Relaxed structures: Im-3m W(110) on Pm-3m VRh3(110)

6 cells of W(110) on 2 of VRh3(110), with [1-1-1] along [1-10]; the film is strained by −2.6% and −2.6% in the plane and +2.1% along its normal. The learned potential PET-MAD placed the film on the substrate, for up to three pairs of terminations. DFT then relaxed up to 6 Å on each side of the interface, with the rest of the substrate held and the rest of the film rigid, and the same atoms of each slab alone.

The interface (30 Rh, 10 V and 36 W atoms), relaxed in r2SCAN+rVV10:
76
Lattice="0 5.3306 0 -7.5386 0 0 0 0 40.32" pbc="T T F"
Rh -5.647 4.675 7.246
Rh -1.878 4.675 7.246
Rh -3.77 2.704 8.379
Rh 0 2.704 8.379
V -7.536 0.048 8.484
V -3.767 0.048 8.484
Rh -5.656 1.339 9.645
Rh -1.887 1.339 9.645
Rh -5.656 3.96 9.724
Rh -1.886 3.96 9.724
Rh -3.77 0.003 11.034
Rh -0.001 0.003 11.034
V -7.537 2.655 10.96
V -3.767 2.655 10.96
Rh -5.656 1.334 12.333
Rh -1.886 1.334 12.333
Rh -5.656 3.999 12.35
Rh -1.886 3.999 12.35
V -3.769 0 13.657
V 0 0 13.657
Rh -3.769 2.665 13.657
Rh 0 2.665 13.657
Rh -5.637 1.317 14.951
Rh -1.898 1.346 14.961
Rh -5.632 4.003 14.983
Rh -1.902 4.014 14.962
Rh -0.002 0.017 16.224
Rh -3.764 0.009 16.305
V -0.035 2.664 16.32
V -3.769 2.648 16.471
Rh -1.828 1.302 17.566
Rh -5.665 1.418 17.582
Rh -1.827 3.942 17.565
Rh -5.732 4.06 17.614
V -0.015 3.831 19.344
V -4.887 0.112 19.479
Rh -7.424 1.208 19.716
Rh -2.451 2.549 19.699
Rh -2.456 5.221 19.72
Rh -5.107 2.803 19.768
W -1.166 0.293 21.843
W -3.708 1.209 21.813
W -1.165 2.965 21.819
W -3.691 3.88 21.788
W -6.205 4.729 21.766
W -6.212 2.063 21.858
W -4.95 0.306 24.086
W -7.464 1.193 24.115
W -2.437 2.091 24.078
W -4.946 2.976 24.105
W -7.454 3.865 24.099
W -2.439 4.753 24.101
W -1.182 0.314 26.378
W -3.694 1.198 26.389
W -6.205 2.088 26.38
W -1.18 2.978 26.39
W -3.693 3.864 26.376
W -6.207 4.753 26.386
W -4.95 0.311 28.661
W -7.463 1.2 28.661
W -2.438 2.088 28.661
W -4.95 2.976 28.661
W -7.463 3.865 28.661
W -2.438 4.753 28.661
W -1.177 0.312 30.93
W -3.69 1.201 30.93
W -6.203 2.089 30.93
W -1.177 2.978 30.93
W -3.69 3.866 30.93
W -6.203 4.755 30.93
W -4.944 0.312 33.133
W -7.457 1.201 33.133
W -2.432 2.089 33.133
W -4.944 2.978 33.133
W -7.457 3.866 33.133
W -2.432 4.755 33.133

The slab of Pm-3m VRh3(110) alone (30 Rh and 10 V atoms), relaxed in r2SCAN+rVV10:
40
Lattice="0 5.3306 0 -7.5386 0 0 0 0 25.92" pbc="T T F"
Rh -5.647 4.675 6.518
Rh -1.878 4.675 6.518
Rh -3.77 2.704 7.651
Rh 0 2.704 7.651
V -7.536 0.048 7.756
V -3.767 0.048 7.756
Rh -5.656 1.339 8.917
Rh -1.887 1.339 8.917
Rh -5.656 3.96 8.996
Rh -1.886 3.96 8.996
V -7.537 2.655 10.231
V -3.767 2.655 10.231
Rh -3.77 0.003 10.306
Rh -0.001 0.003 10.306
Rh -5.656 1.334 11.605
Rh -1.886 1.334 11.605
Rh -5.656 3.999 11.622
Rh -1.886 3.999 11.622
V -3.769 0 12.929
V 0 0 12.929
Rh -3.769 2.665 12.929
Rh 0 2.665 12.929
Rh -1.885 1.314 14.234
Rh -5.654 4.022 14.235
Rh -5.654 1.342 14.253
Rh -1.885 3.979 14.294
V -3.725 2.677 15.625
V -0.045 2.677 15.625
Rh -3.759 5.33 15.577
Rh -0.011 5.33 15.577
Rh -5.654 1.307 16.916
Rh -1.885 1.417 16.851
Rh -5.654 3.918 16.871
Rh -1.885 4.054 17.046
V -7.418 0.047 18.113
V -3.89 0.047 18.113
Rh -7.522 2.606 18.225
Rh -3.786 2.607 18.224
Rh -1.885 0.42 19.282
Rh -5.656 4.47 19.397

The strained slab of Im-3m W(110) alone (36 W atoms), relaxed in r2SCAN+rVV10:
36
Lattice="0 5.3306 0 -7.5386 0 0 0 0 25.6" pbc="T T F"
W -1.168 0.321 7.147
W -3.681 1.209 7.147
W -6.194 2.098 7.147
W -1.168 2.986 7.147
W -3.681 3.874 7.147
W -6.194 4.763 7.147
W -4.938 0.32 9.371
W -7.451 1.209 9.371
W -2.426 2.097 9.372
W -4.938 2.986 9.371
W -7.451 3.874 9.371
W -2.426 4.762 9.372
W -1.169 0.32 11.663
W -3.682 1.209 11.663
W -6.195 2.097 11.663
W -1.169 2.985 11.663
W -3.682 3.874 11.663
W -6.195 4.762 11.663
W -4.939 0.32 13.941
W -7.452 1.209 13.941
W -2.426 2.097 13.941
W -4.939 2.986 13.941
W -7.452 3.874 13.941
W -2.426 4.762 13.941
W -1.166 0.322 16.21
W -3.679 1.21 16.21
W -6.191 2.099 16.21
W -1.166 2.987 16.21
W -3.679 3.875 16.21
W -6.191 4.764 16.21
W -4.933 0.322 18.413
W -7.446 1.21 18.413
W -2.42 2.098 18.413
W -4.933 2.987 18.413
W -7.446 3.875 18.413
W -2.42 4.764 18.413

The interface (30 Rh, 10 V and 36 W atoms), relaxed in r2SCAN+rVV10:
76
Lattice="0 5.3306 0 -7.5386 0 0 0 0 38.4" pbc="T T F"
Rh -3.769 5.327 6.593
Rh 0 5.327 6.593
V -3.769 2.665 6.74
V 0 2.665 6.74
Rh -5.653 1.345 7.754
Rh -1.884 1.345 7.754
Rh -5.655 3.982 7.756
Rh -1.886 3.982 7.756
V -3.769 0.002 9.143
V 0 0.002 9.143
Rh -3.77 2.664 9.156
Rh -0.001 2.664 9.156
Rh -5.654 1.328 10.476
Rh -1.885 1.328 10.476
Rh -5.655 4.001 10.477
Rh -1.885 4.001 10.477
Rh -3.769 0 11.808
Rh 0 0 11.808
V -3.769 2.665 11.808
V 0 2.665 11.808
Rh -5.654 1.333 13.141
Rh -1.885 1.333 13.141
Rh -5.654 3.998 13.141
Rh -1.885 3.998 13.141
V -7.526 0 14.522
Rh -7.534 2.661 14.465
Rh -3.769 2.659 14.463
V -3.762 5.314 14.546
Rh -1.881 1.285 15.744
Rh -5.642 1.359 15.815
Rh -5.642 4.024 15.761
Rh -1.893 3.954 15.791
Rh -7.537 5.299 17.06
Rh -3.747 5.314 17.108
V -7.512 2.622 17.187
V -3.72 2.669 17.237
Rh -1.858 1.558 18.392
Rh -5.693 3.778 18.39
Rh -5.684 1.098 18.461
Rh -1.85 4.233 18.452
W -4.248 1.529 20.49
W -6.838 2.354 20.463
W -4.25 4.17 20.494
W -6.812 5.013 20.474
W -1.78 3.144 20.641
W -1.785 0.483 20.667
W -5.554 0.567 22.763
W -0.51 1.44 22.839
W -3.045 2.323 22.85
W -5.551 3.233 22.765
W -0.508 4.101 22.84
W -3.043 4.989 22.844
W -1.778 0.549 25.11
W -4.298 1.444 25.099
W -6.798 2.327 25.1
W -1.777 3.216 25.108
W -4.3 4.11 25.099
W -6.798 4.993 25.099
W -5.547 0.552 27.381
W -0.521 1.44 27.381
W -3.034 2.329 27.381
W -5.547 3.217 27.381
W -0.521 4.106 27.381
W -3.034 4.994 27.381
W -1.774 0.553 29.65
W -4.286 1.442 29.65
W -6.799 2.33 29.65
W -1.774 3.219 29.65
W -4.286 4.107 29.65
W -6.799 4.995 29.65
W -5.541 0.553 31.853
W -0.515 1.442 31.853
W -3.028 2.33 31.853
W -5.541 3.218 31.853
W -0.515 4.107 31.853
W -3.028 4.995 31.853

The interface (30 Rh, 10 V and 36 W atoms), relaxed in r2SCAN+rVV10:
76
Lattice="0 5.3306 0 -7.5386 0 0 0 0 38.4" pbc="T T F"
Rh -5.653 1.286 6.612
Rh -1.884 1.286 6.612
Rh -5.651 4.041 6.612
Rh -1.881 4.041 6.612
V -7.534 0.002 7.77
V -3.765 0.002 7.77
Rh -3.769 2.666 7.894
Rh 0 2.666 7.894
Rh -5.654 1.337 9.19
Rh -1.884 1.337 9.19
Rh -5.656 3.992 9.192
Rh -1.886 3.992 9.192
Rh -3.769 0 10.525
Rh 0.001 0 10.525
V -7.535 2.667 10.47
V -3.766 2.667 10.47
Rh -5.654 1.333 11.822
Rh -1.885 1.333 11.822
Rh -5.654 3.998 11.822
Rh -1.885 3.998 11.822
V -3.769 0 13.155
V 0 0 13.155
Rh -3.769 2.665 13.155
Rh 0 2.665 13.155
Rh -5.666 1.332 14.484
Rh -1.876 1.336 14.503
Rh -5.637 4 14.487
Rh -1.9 3.996 14.506
V -0.011 2.592 15.724
Rh -3.765 0.057 15.794
V -3.743 2.722 15.794
Rh -0.002 5.278 15.784
Rh -5.736 1.337 17.173
Rh -1.815 1.337 17.231
Rh -5.587 3.972 17.171
Rh -1.938 3.988 17.235
V -7.469 0.184 18.32
V -3.826 5.166 18.292
Rh -3.826 2.462 18.444
Rh -7.505 2.904 18.431
W -5.313 1.259 20.376
W -5.298 3.963 20.362
W -2.719 0.499 20.475
W -2.703 3.195 20.502
W -0.27 4.797 20.647
W -0.265 2.099 20.653
W -4.026 2.197 22.727
W -4.026 4.859 22.735
W -6.509 0.398 22.811
W -1.522 1.287 22.839
W -6.504 3.059 22.79
W -1.508 3.953 22.841
W -2.765 0.409 25.073
W -5.264 1.295 25.065
W -0.239 2.18 25.086
W -2.768 3.073 25.072
W -5.264 3.96 25.068
W -0.242 4.842 25.079
W -6.528 0.405 27.351
W -1.502 1.293 27.351
W -4.015 2.182 27.351
W -6.528 3.07 27.351
W -1.502 3.958 27.351
W -4.015 4.847 27.351
W -2.754 0.406 29.62
W -5.267 1.294 29.62
W -0.241 2.183 29.62
W -2.754 3.071 29.62
W -5.267 3.96 29.62
W -0.241 4.848 29.62
W -6.521 0.406 31.823
W -1.496 1.294 31.823
W -4.009 2.183 31.823
W -6.521 3.071 31.823
W -1.496 3.96 31.823
W -4.009 4.848 31.823
